Relaxed structures: Fm-3m Co2MnAl(111) on Fm-3m Cu(111)

3 cells of Co2MnAl(111) on 7 of Cu(111), with [11-2] along [2-31]; the film is strained by −3.4% and −3.4% in the plane and +3.8% along its normal. The learned potential PET-MAD placed the film on the substrate, for up to three pairs of terminations. DFT then relaxed up to 6 Å on each side of the interface, with the rest of the substrate held and the rest of the film rigid, and the same atoms of each slab alone.

The interface (12 Al, 24 Co, 42 Cu and 12 Mn atoms), relaxed in r2SCAN+rVV10:
90
Lattice="-1.262 6.5574 0 -5.0479 -4.3716 0 0 0 38.4" pbc="T T F"
Cu -5.047 -1.462 6.84
Cu -2.523 -1.462 6.84
Cu -3.785 0.724 6.84
Cu -1.261 0.724 6.84
Cu -5.047 2.91 6.84
Cu -2.523 2.91 6.84
Cu -1.261 5.095 6.84
Cu -5.048 -2.92 8.867
Cu -3.786 -0.734 8.867
Cu -1.262 -0.734 8.867
Cu -5.048 1.452 8.867
Cu -2.524 1.452 8.867
Cu -3.786 3.638 8.867
Cu -1.262 3.638 8.867
Cu -3.781 -2.184 10.9
Cu -5.043 0.002 10.9
Cu -2.519 0.002 10.9
Cu -6.305 2.188 10.9
Cu -3.781 2.188 10.9
Cu -1.257 2.188 10.9
Cu -2.519 4.374 10.9
Cu -3.788 0.729 12.923
Cu -5.069 -1.465 12.957
Cu -2.519 -1.448 12.964
Cu -1.246 0.718 12.955
Cu -5.05 2.936 12.955
Cu -2.536 2.917 12.963
Cu -1.262 5.091 12.964
Cu -5.031 1.484 14.948
Cu -1.212 -0.76 15.049
Cu -3.815 -0.742 14.952
Cu -2.495 1.424 14.951
Cu -1.303 3.609 15.046
Cu -3.783 3.688 15.041
Cu -5.043 -2.921 15.062
Cu -2.575 -0.068 16.93
Cu -5.07 0.08 16.923
Cu -3.691 2.171 16.919
Cu -3.818 -2.133 17.158
Cu -1.283 2.119 17.157
Cu -6.229 2.19 17.153
Cu -2.51 4.371 17.798
Co -5.43 -0.868 18.966
Co -1.556 0.084 18.966
Co -4.312 2.96 18.966
Mn -3.281 -1.391 19.659
Mn -5.843 1.362 19.661
Mn -2.177 2.204 19.666
Co -5.03 -2.918 20.372
Co -3.767 0.725 20.507
Co -2.506 4.369 20.466
Al -5.449 -0.75 21.373
Al -1.649 0.008 21.374
Al -4.205 2.92 21.373
Co -3.343 -1.456 22.167
Co -5.87 1.449 22.168
Co -2.091 2.186 22.169
Mn -5.03 -2.917 23.014
Mn -3.768 0.726 22.996
Mn -2.506 4.369 22.998
Co -5.45 -0.729 23.83
Co -1.667 -0.003 23.831
Co -4.187 2.911 23.831
Al -3.347 -1.459 24.645
Al -5.871 1.455 24.645
Al -2.086 2.184 24.645
Co -5.03 -2.916 25.49
Co -3.768 0.727 25.49
Co -2.506 4.37 25.49
Mn -5.451 -0.731 26.336
Mn -1.665 -0.002 26.336
Mn -4.189 2.912 26.336
Co -3.347 -1.459 27.181
Co -5.871 1.455 27.181
Co -2.086 2.184 27.181
Al -5.03 -2.916 28.027
Al -3.768 0.727 28.027
Al -2.506 4.37 28.027
Co -5.451 -0.731 28.872
Co -1.665 -0.002 28.872
Co -4.189 2.912 28.872
Mn -3.347 -1.459 29.718
Mn -5.871 1.455 29.718
Mn -2.086 2.184 29.718
Co -5.03 -2.916 30.563
Co -3.768 0.727 30.563
Co -2.506 4.37 30.563
Al -5.451 -0.731 31.409
Al -1.665 -0.002 31.409
Al -4.189 2.912 31.409

The strained slab of Fm-3m Co2MnAl(111) alone (12 Al, 24 Co and 12 Mn atoms), relaxed in r2SCAN+rVV10:
48
Lattice="-1.262 6.5574 0 -5.0479 -4.3716 0 0 0 25.92" pbc="T T F"
Co -5.449 -0.724 6.799
Co -1.663 0.005 6.799
Co -4.187 2.919 6.799
Mn -3.346 -1.452 7.646
Mn -5.87 1.462 7.646
Mn -2.084 2.191 7.646
Co -5.029 -2.909 8.329
Co -3.767 0.734 8.329
Co -2.506 4.377 8.329
Al -5.45 -0.724 9.237
Al -1.664 0.005 9.237
Al -4.188 2.919 9.237
Co -3.346 -1.452 10.083
Co -5.87 1.462 10.083
Co -2.084 2.191 10.083
Mn -5.029 -2.909 10.883
Mn -3.767 0.734 10.883
Mn -2.505 4.377 10.883
Co -5.45 -0.724 11.728
Co -1.664 0.005 11.728
Co -4.188 2.919 11.728
Al -3.346 -1.452 12.537
Al -5.87 1.462 12.537
Al -2.084 2.191 12.537
Co -5.028 -2.91 13.383
Co -3.766 0.733 13.383
Co -2.505 4.376 13.383
Mn -5.449 -0.724 14.228
Mn -1.663 0.005 14.228
Mn -4.187 2.919 14.228
Co -3.346 -1.452 15.074
Co -5.87 1.462 15.074
Co -2.084 2.191 15.074
Al -5.028 -2.91 15.919
Al -3.766 0.733 15.919
Al -2.505 4.376 15.919
Co -5.449 -0.724 16.765
Co -1.663 0.005 16.765
Co -4.187 2.919 16.765
Mn -3.346 -1.452 17.61
Mn -5.87 1.462 17.61
Mn -2.084 2.191 17.61
Co -5.028 -2.91 18.456
Co -3.766 0.733 18.456
Co -2.505 4.376 18.456
Al -5.449 -0.724 19.302
Al -1.663 0.005 19.302
Al -4.187 2.919 19.302

The interface (12 Al, 24 Co, 42 Cu and 12 Mn atoms), relaxed in r2SCAN+rVV10:
90
Lattice="-1.262 6.5574 0 -5.0479 -4.3716 0 0 0 38.4" pbc="T T F"
Cu -5.047 -1.462 6.809
Cu -2.523 -1.462 6.809
Cu -3.785 0.724 6.809
Cu -1.261 0.724 6.809
Cu -5.047 2.91 6.809
Cu -2.523 2.91 6.809
Cu -1.261 5.095 6.809
Cu -5.048 -2.92 8.837
Cu -3.786 -0.734 8.837
Cu -1.262 -0.734 8.837
Cu -5.048 1.452 8.837
Cu -2.524 1.452 8.837
Cu -3.786 3.638 8.837
Cu -1.262 3.638 8.837
Cu -3.781 -2.184 10.869
Cu -5.043 0.002 10.869
Cu -2.519 0.002 10.869
Cu -6.305 2.188 10.869
Cu -3.781 2.188 10.869
Cu -1.257 2.188 10.869
Cu -2.519 4.374 10.869
Cu -2.537 -1.456 12.933
Cu -5.051 -1.431 12.923
Cu -3.78 0.739 12.933
Cu -1.261 0.721 12.933
Cu -5.049 2.916 12.888
Cu -2.504 2.904 12.923
Cu -1.285 5.09 12.922
Cu -5.027 -2.876 14.909
Cu -5.085 1.445 14.911
Cu -3.753 3.603 14.913
Cu -1.306 -0.765 15.012
Cu -3.784 -0.678 15.014
Cu -2.469 1.425 15.019
Cu -1.259 3.638 15.051
Cu -3.676 -2.202 16.88
Cu -0.032 0.092 16.87
Cu -3.843 2.105 16.883
Cu -5.073 0.071 17.132
Cu -1.173 2.179 17.136
Cu -2.56 4.311 17.137
Cu -2.512 0.006 17.824
Mn -4.377 -1.43 18.993
Mn -2.826 2.349 18.993
Mn -1.587 5.673 18.991
Co -4.502 0.777 19.7
Co -0.85 1.355 19.698
Co -3.437 4.461 19.697
Al -5.033 2.927 20.649
Al -1.247 3.655 20.643
Al -2.509 0.012 20.697
Co -1.659 5.833 21.45
Co -4.204 -1.449 21.45
Co -2.927 2.211 21.45
Mn -4.605 0.744 22.285
Mn -0.827 1.463 22.285
Mn -3.356 4.388 22.285
Co -2.509 0.013 23.125
Co -5.032 2.927 23.108
Co -1.246 3.656 23.099
Al -4.195 -1.445 23.96
Al -2.928 2.203 23.96
Al -1.665 5.839 23.96
Co -4.612 0.742 24.764
Co -0.826 1.47 24.764
Co -3.35 4.385 24.764
Mn -2.509 0.013 25.61
Mn -5.032 2.928 25.61
Mn -1.247 3.656 25.61
Co -4.191 -1.444 26.455
Co -2.929 2.199 26.455
Co -1.667 5.842 26.455
Al -4.612 0.742 27.301
Al -0.826 1.47 27.301
Al -3.35 4.385 27.301
Co -2.509 0.013 28.146
Co -5.032 2.928 28.146
Co -1.247 3.656 28.146
Mn -4.191 -1.444 28.992
Mn -2.929 2.199 28.992
Mn -1.667 5.842 28.992
Co -4.612 0.742 29.837
Co -0.826 1.47 29.837
Co -3.35 4.385 29.837
Al -2.509 0.013 30.683
Al -5.032 2.928 30.683
Al -1.247 3.656 30.683
Co -4.191 -1.444 31.529
Co -2.929 2.199 31.529
Co -1.667 5.842 31.529

The strained slab of Fm-3m Co2MnAl(111) alone (12 Al, 24 Co and 12 Mn atoms), relaxed in r2SCAN+rVV10:
48
Lattice="-1.262 6.5574 0 -5.0479 -4.3716 0 0 0 25.92" pbc="T T F"
Mn -4.192 -1.42 6.61
Mn -2.93 2.223 6.61
Mn -1.668 5.866 6.61
Co -4.613 0.766 7.596
Co -0.827 1.494 7.596
Co -3.351 4.408 7.596
Al -2.51 0.037 8.425
Al -5.034 2.951 8.425
Al -1.248 3.68 8.425
Co -4.192 -1.42 9.208
Co -2.93 2.223 9.208
Co -1.668 5.866 9.208
Mn -4.612 0.765 10.072
Mn -0.826 1.494 10.072
Mn -3.35 4.408 10.072
Co -2.508 0.036 10.883
Co -5.032 2.951 10.883
Co -1.246 3.679 10.883
Al -4.191 -1.421 11.72
Al -2.929 2.222 11.72
Al -1.667 5.865 11.72
Co -4.611 0.765 12.537
Co -0.825 1.493 12.537
Co -3.349 4.408 12.537
Mn -2.508 0.036 13.383
Mn -5.032 2.951 13.383
Mn -1.246 3.679 13.383
Co -4.19 -1.421 14.228
Co -2.929 2.222 14.228
Co -1.667 5.865 14.228
Al -4.611 0.765 15.074
Al -0.825 1.493 15.074
Al -3.349 4.408 15.074
Co -2.508 0.036 15.919
Co -5.032 2.951 15.919
Co -1.246 3.679 15.919
Mn -4.19 -1.421 16.765
Mn -2.929 2.222 16.765
Mn -1.667 5.865 16.765
Co -4.611 0.765 17.61
Co -0.825 1.493 17.61
Co -3.349 4.408 17.61
Al -2.508 0.036 18.456
Al -5.032 2.951 18.456
Al -1.246 3.679 18.456
Co -4.19 -1.421 19.302
Co -2.929 2.222 19.302
Co -1.667 5.865 19.302

The interface (12 Al, 24 Co, 42 Cu and 12 Mn atoms), relaxed in r2SCAN+rVV10:
90
Lattice="-1.262 6.5574 0 -5.0479 -4.3716 0 0 0 38.4" pbc="T T F"
Cu -5.047 -1.462 6.798
Cu -2.523 -1.462 6.798
Cu -3.785 0.724 6.798
Cu -1.261 0.724 6.798
Cu -5.047 2.91 6.798
Cu -2.523 2.91 6.798
Cu -1.261 5.095 6.798
Cu -5.048 -2.92 8.825
Cu -3.786 -0.734 8.825
Cu -1.262 -0.734 8.825
Cu -5.048 1.452 8.825
Cu -2.524 1.452 8.825
Cu -3.786 3.638 8.825
Cu -1.262 3.638 8.825
Cu -3.781 -2.184 10.858
Cu -5.043 0.002 10.858
Cu -2.519 0.002 10.858
Cu -6.305 2.188 10.858
Cu -3.781 2.188 10.858
Cu -1.257 2.188 10.858
Cu -2.519 4.374 10.858
Cu -2.53 -1.456 12.92
Cu -5.042 -1.434 12.914
Cu -3.775 0.737 12.919
Cu -1.257 0.722 12.919
Cu -5.044 2.915 12.877
Cu -2.503 2.902 12.916
Cu -1.279 5.094 12.913
Cu -5.027 -2.887 14.901
Cu -5.07 1.45 14.905
Cu -3.76 3.612 14.91
Cu -1.303 -0.757 15.005
Cu -3.776 -0.681 15.008
Cu -2.472 1.423 15.014
Cu -1.257 3.642 15.016
Cu -5.061 -4.298 16.874
Cu -3.698 -2.205 16.888
Cu -3.828 2.125 16.895
Cu -5.068 0.076 17.08
Cu -1.159 2.181 17.078
Cu -2.563 4.309 17.087
Cu -2.501 0.012 17.752
Al -4.355 -1.348 18.936
Al -2.741 2.322 18.931
Al -1.638 5.636 18.929
Co -4.506 0.86 19.538
Co -0.756 1.34 19.534
Co -3.473 4.412 19.554
Mn -2.492 0.021 20.503
Mn -1.228 3.66 20.491
Mn -5.018 2.933 20.576
Co -4.183 -1.426 21.323
Co -2.898 2.209 21.32
Co -1.657 5.832 21.319
Al -4.593 0.753 22.149
Al -0.807 1.472 22.148
Al -3.338 4.39 22.152
Co -2.492 0.02 22.975
Co -5.016 2.934 23.004
Co -1.229 3.662 22.982
Mn -4.177 -1.434 23.827
Mn -2.909 2.206 23.826
Mn -1.653 5.845 23.826
Co -4.596 0.749 24.625
Co -0.81 1.477 24.625
Co -3.333 4.392 24.625
Al -2.492 0.02 25.471
Al -5.016 2.934 25.471
Al -1.23 3.663 25.471
Co -4.175 -1.437 26.317
Co -2.913 2.206 26.317
Co -1.651 5.849 26.317
Mn -4.596 0.749 27.162
Mn -0.81 1.477 27.162
Mn -3.333 4.392 27.162
Co -2.492 0.02 28.008
Co -5.016 2.934 28.008
Co -1.23 3.663 28.008
Al -4.175 -1.437 28.853
Al -2.913 2.206 28.853
Al -1.651 5.849 28.853
Co -4.596 0.749 29.699
Co -0.81 1.477 29.699
Co -3.333 4.392 29.699
Mn -2.492 0.02 30.544
Mn -5.016 2.934 30.544
Mn -1.23 3.663 30.544
Co -4.175 -1.437 31.39
Co -2.913 2.206 31.39
Co -1.651 5.849 31.39

The strained slab of Fm-3m Co2MnAl(111) alone (12 Al, 24 Co and 12 Mn atoms), relaxed in r2SCAN+rVV10:
48
Lattice="-1.262 6.5574 0 -5.0479 -4.3716 0 0 0 25.92" pbc="T T F"
Al -4.163 -1.407 6.761
Al -2.901 2.236 6.761
Al -1.639 5.879 6.761
Co -4.583 0.778 7.585
Co -0.798 1.507 7.585
Co -3.321 4.421 7.585
Mn -2.477 0.049 8.389
Mn -5.001 2.963 8.389
Mn -1.215 3.692 8.389
Co -4.162 -1.408 9.248
Co -2.9 2.235 9.248
Co -1.638 5.878 9.248
Al -4.582 0.778 10.076
Al -0.796 1.507 10.076
Al -3.32 4.421 10.076
Co -2.478 0.049 10.89
Co -5.002 2.964 10.89
Co -1.216 3.692 10.89
Mn -4.162 -1.408 11.736
Mn -2.9 2.235 11.736
Mn -1.638 5.878 11.736
Co -4.582 0.778 12.537
Co -0.796 1.507 12.537
Co -3.32 4.421 12.537
Al -2.479 0.049 13.383
Al -5.003 2.964 13.383
Al -1.217 3.692 13.383
Co -4.162 -1.408 14.228
Co -2.9 2.235 14.228
Co -1.638 5.878 14.228
Mn -4.582 0.778 15.074
Mn -0.796 1.507 15.074
Mn -3.32 4.421 15.074
Co -2.479 0.049 15.919
Co -5.003 2.964 15.919
Co -1.217 3.692 15.919
Al -4.162 -1.408 16.765
Al -2.9 2.235 16.765
Al -1.638 5.878 16.765
Co -4.582 0.778 17.61
Co -0.796 1.507 17.61
Co -3.32 4.421 17.61
Mn -2.479 0.049 18.456
Mn -5.003 2.964 18.456
Mn -1.217 3.692 18.456
Co -4.162 -1.408 19.302
Co -2.9 2.235 19.302
Co -1.638 5.878 19.302
